Relaxed surfaces of HfZr12Al3 (P4/mmm)

Miller indices refer to the conventional cell with roughly a = 4.4 Å, c = 17.7 Å. A slab's termination, or an adsorbate's site, needn't be the most stable one. Unless it was free, the lattice is the bulk crystal's, which may come from another functional.

A (001) slab with Al3HfZr8 beyond the crystal's formula (Al12Hf4Zr44), relaxed in r2SCAN:
60
Lattice="4.417 0 0 0 8.834 0 0 0 45.7651" pbc="T T F"
Zr 0 2.189 7.607
Zr 2.208 4.417 7.599
Zr 0 6.645 7.607
Hf 2.208 0 7.673
Al 0 4.417 9.634
Al 0 0 9.653
Zr 2.208 2.205 9.679
Zr 2.208 6.629 9.679
Zr 2.208 0 11.878
Zr 0 2.21 11.874
Zr 2.208 4.417 11.869
Zr 0 6.624 11.874
Al 0 0 14.029
Zr 2.208 2.21 14.03
Al 0 4.417 14.028
Zr 2.208 6.624 14.03
Zr 2.208 0 16.199
Zr 0 2.209 16.199
Zr 2.208 4.417 16.2
Zr 0 6.625 16.199
Al 0 0 18.389
Zr 2.208 2.209 18.352
Al 0 4.417 18.39
Zr 2.208 6.625 18.352
Zr 2.208 0 20.579
Zr 0 2.208 20.579
Zr 2.208 4.417 20.579
Zr 0 6.626 20.579
Hf 0 0 22.883
Zr 2.208 2.209 22.883
Hf 0 4.417 22.883
Zr 2.208 6.625 22.883
Zr 2.208 0 25.186
Zr 0 2.208 25.186
Zr 2.208 4.417 25.186
Zr 0 6.626 25.186
Al 0 0 27.376
Zr 2.208 2.209 27.413
Al 0 4.417 27.375
Zr 2.208 6.625 27.413
Zr 2.208 0 29.566
Zr 0 2.209 29.566
Zr 2.208 4.417 29.565
Zr 0 6.625 29.566
Al 0 0 31.737
Zr 2.208 2.21 31.735
Al 0 4.417 31.737
Zr 2.208 6.624 31.735
Zr 2.208 0 33.887
Zr 0 2.21 33.891
Zr 2.208 4.417 33.896
Zr 0 6.624 33.891
Al 0 0 36.112
Zr 2.208 2.205 36.086
Al 0 4.417 36.131
Zr 2.208 6.629 36.086
Hf 2.208 0 38.092
Zr 0 2.189 38.159
Zr 2.208 4.417 38.166
Zr 0 6.645 38.159

A (001) slab with AlZr5 beyond the crystal's formula (Al4HfZr17), relaxed in r2SCAN:
22
Lattice="4.417 0 0 0 4.417 0 0 0 37.0142" pbc="T T F"
Zr 2.208 0 7.573
Zr 0 2.208 7.573
Al 0 0 9.601
Zr 2.208 2.208 9.635
Zr 2.208 0 11.828
Zr 0 2.208 11.828
Al 0 0 14.003
Zr 2.208 2.208 13.971
Zr 2.208 0 16.201
Zr 0 2.208 16.201
Hf 0 0 18.507
Zr 2.208 2.208 18.507
Zr 2.208 0 20.813
Zr 0 2.208 20.813
Al 0 0 23.011
Zr 2.208 2.208 23.043
Zr 2.208 0 25.186
Zr 0 2.208 25.186
Al 0 0 27.413
Zr 2.208 2.208 27.379
Zr 2.208 0 29.441
Zr 0 2.208 29.441

A (001) slab with Al3Zr11 beyond the crystal's formula (Al6HfZr23), relaxed in r2SCAN:
30
Lattice="4.417 0 0 0 4.417 0 0 0 45.7651" pbc="T T F"
Zr 2.208 0 7.615
Zr 0 2.208 7.615
Al 0 0 9.644
Zr 2.208 2.208 9.681
Zr 2.208 0 11.872
Zr 0 2.208 11.872
Al 0 0 14.029
Zr 2.208 2.208 14.03
Zr 2.208 0 16.197
Zr 0 2.208 16.197
Al 0 0 18.388
Zr 2.208 2.208 18.351
Zr 2.208 0 20.578
Zr 0 2.208 20.578
Hf 0 0 22.883
Zr 2.208 2.208 22.883
Zr 2.208 0 25.188
Zr 0 2.208 25.188
Al 0 0 27.377
Zr 2.208 2.208 27.414
Zr 2.208 0 29.568
Zr 0 2.208 29.568
Al 0 0 31.737
Zr 2.208 2.208 31.735
Zr 2.208 0 33.893
Zr 0 2.208 33.893
Al 0 0 36.121
Zr 2.208 2.208 36.084
Zr 2.208 0 38.151
Zr 0 2.208 38.151

A (001) slab with HfZr5 beyond the crystal's formula (Al3Hf2Zr17), relaxed in r2SCAN:
22
Lattice="4.417 0 0 0 4.417 0 0 0 37.2801" pbc="T T F"
Zr 2.208 0 7.596
Zr 0 2.208 7.596
Hf 0 0 9.734
Zr 2.208 2.208 9.75
Zr 2.208 0 12.101
Zr 0 2.208 12.101
Al 0 0 14.279
Zr 2.208 2.208 14.315
Zr 2.208 0 16.475
Zr 0 2.208 16.475
Al 0 0 18.64
Zr 2.208 2.208 18.64
Zr 2.208 0 20.805
Zr 0 2.208 20.805
Al 0 0 23.001
Zr 2.208 2.208 22.965
Zr 2.208 0 25.179
Zr 0 2.208 25.179
Hf 0 0 27.546
Zr 2.208 2.208 27.53
Zr 2.208 0 29.684
Zr 0 2.208 29.684

A (001) slab with Hf4Zr8 beyond the crystal's formula (Al6Hf6Zr32), relaxed in r2SCAN:
44
Lattice="4.417 0 0 0 8.834 0 0 0 37.2801" pbc="T T F"
Zr 0 2.186 7.595
Zr 2.208 4.417 7.591
Zr 0 6.648 7.595
Hf 2.208 0 7.657
Hf 0 0 9.734
Zr 2.208 2.209 9.743
Hf 0 4.417 9.721
Zr 2.208 6.625 9.743
Zr 2.208 0 12.112
Zr 0 2.211 12.1
Zr 2.208 4.417 12.109
Zr 0 6.623 12.1
Al 0 0 14.278
Zr 2.208 2.209 14.317
Al 0 4.417 14.28
Zr 2.208 6.625 14.317
Zr 2.208 0 16.474
Zr 0 2.208 16.478
Zr 2.208 4.417 16.476
Zr 0 6.626 16.478
Al 0 0 18.64
Zr 2.208 2.208 18.64
Al 0 4.417 18.64
Zr 2.208 6.626 18.64
Zr 2.208 0 20.806
Zr 0 2.208 20.802
Zr 2.208 4.417 20.804
Zr 0 6.626 20.802
Al 0 0 23.002
Zr 2.208 2.209 22.963
Al 0 4.417 23
Zr 2.208 6.625 22.963
Zr 2.208 0 25.169
Zr 0 2.211 25.18
Zr 2.208 4.417 25.171
Zr 0 6.623 25.18
Hf 0 0 27.546
Zr 2.208 2.209 27.537
Zr 2.208 6.625 27.537
Hf 0 4.417 27.559
Hf 2.208 0 29.623
Zr 0 2.186 29.685
Zr 2.208 4.417 29.689
Zr 0 6.648 29.685

A (001) slab with Al3Zr7 beyond the crystal's formula (Al6HfZr19), relaxed in r2SCAN:
26
Lattice="4.417 0 0 0 4.417 0 0 0 41.3843" pbc="T T F"
Zr 2.208 2.208 7.514
Al 0 0 7.66
Zr 2.208 0 9.638
Zr 0 2.208 9.638
Al 0 0 11.845
Zr 2.208 2.208 11.854
Zr 2.208 0 13.994
Zr 0 2.208 13.994
Al 0 0 16.188
Zr 2.208 2.208 16.161
Zr 2.208 0 18.386
Zr 0 2.208 18.386
Hf 0 0 20.692
Zr 2.208 2.208 20.692
Zr 2.208 0 22.998
Zr 0 2.208 22.998
Al 0 0 25.196
Zr 2.208 2.208 25.224
Zr 2.208 0 27.39
Zr 0 2.208 27.39
Al 0 0 29.539
Zr 2.208 2.208 29.53
Zr 2.208 0 31.747
Zr 0 2.208 31.747
Al 0 0 33.724
Zr 2.208 2.208 33.87
